Relaxed crystal structures

CdZn2BeTe4 (P-42m), relaxed in r2SCAN+rVV10:
{"group": "P-42m", "cell": {"a": 6.11, "c": 6.025}, "sites": [["Be", "1a", 0, 0, 0], ["Cd", "1d", 0.5, 0.5, 0], ["Zn", "2f", 0.5, 0, 0.5], ["Te", "4n", 0.2297, 0.2297, 0.248]]}

HgZn2BeTe4 (P-42m), relaxed in r2SCAN+rVV10:
{"group": "P-42m", "cell": {"a": 6.102, "c": 6.034}, "sites": [["Be", "1a", 0, 0, 0], ["Hg", "1d", 0.5, 0.5, 0], ["Zn", "2f", 0.5, 0, 0.5], ["Te", "4n", 0.2289, 0.2289, 0.2488]]}

Hg2CdZn2Be3Te8 (P-4), relaxed in r2SCAN+rVV10:
{"group": "P-4", "cell": {"a": 6.119, "c": 11.907}, "sites": [["Cd", "1a", 0, 0, 0], ["Be", "1c", 0.5, 0.5, 0], ["Hg", "2g", 0, 0.5, 0.2485], ["Be", "2g", 0, 0.5, 0.7509], ["Zn", "1b", 0, 0, 0.5], ["Zn", "1d", 0.5, 0.5, 0.5], ["Te", "4h", 0.2988, 0.2465, 0.1237], ["Te", "4h", 0.2732, 0.7781, 0.3745]]}

HgZn4BeTe6 (C222), relaxed in r2SCAN+rVV10:
{"group": "C222", "cell": {"a": 18.096, "b": 6.096, "c": 6.099}, "sites": [["Hg", "2a", 0, 0, 0], ["Be", "2c", 0.5, 0, 0.5], ["Zn", "4e", 0.664, 0, 0], ["Zn", "4f", 0.1681, 0, 0.5], ["Te", "8l", 0.0829, 0.2722, 0.2754], ["Te", "4k", 0.25, 0.25, 0.7588]]}

HgZnBeTe3 (C2221), relaxed in r2SCAN+rVV10:
{"group": "C222_1", "cell": {"a": 17.904, "b": 6.149, "c": 6.076}, "sites": [["Hg", "4a", 0.9145, 0, 0], ["Be", "4a", 0.5813, 0, 0], ["Zn", "4a", 0.2542, 0, 0], ["Te", "4b", 0, 0.2943, 0.25], ["Te", "8c", 0.1665, 0.2719, 0.7842]]}

HgZn6BeTe8 (P-42m), relaxed in r2SCAN+rVV10:
{"group": "P-42m", "cell": {"a": 6.096, "c": 12.078}, "sites": [["Be", "1a", 0, 0, 0], ["Hg", "1d", 0.5, 0.5, 0], ["Zn", "4m", 0, 0.5, 0.2488], ["Zn", "1c", 0, 0, 0.5], ["Zn", "1b", 0.5, 0.5, 0.5], ["Te", "4n", 0.2265, 0.2265, 0.1241], ["Te", "4n", 0.2524, 0.2524, 0.6255]]}

HgZn4BeTe6 (P-421m), relaxed in r2SCAN+rVV10:
{"group": "P-42_1m", "cell": {"a": 6.095, "c": 18.075}, "sites": [["Zn", "2a", 0, 0, 0], ["Hg", "2c", 0, 0.5, 0.1632], ["Be", "2c", 0, 0.5, 0.8322], ["Zn", "4d", 0, 0, 0.3322], ["Zn", "2c", 0, 0.5, 0.5043], ["Te", "4e", 0.278, 0.778, 0.083], ["Te", "4e", 0.228, 0.728, 0.7511], ["Te", "4e", 0.2439, 0.7439, 0.4162]]}

HgZn4BeTe6 (Cm), relaxed in r2SCAN+rVV10:
{"group": "Cm", "cell": {"a": 7.411, "b": 12.847, "c": 7.068, "beta": 89.98}, "sites": [["Hg", "2a", 0.3333, 0, 0], ["Be", "2a", 0.6649, 0, 0.49], ["Zn", "4b", 0.3227, 0.3366, -0.0054], ["Zn", "4b", 0.6572, 0.3304, 0.4914], ["Te", "2a", 0.3439, 0, 0.3949], ["Te", "2a", 0.6778, 0, 0.8375], ["Te", "4b", 0.3178, 0.3424, 0.3671], ["Te", "4b", 0.6504, 0.3245, 0.8642]]}
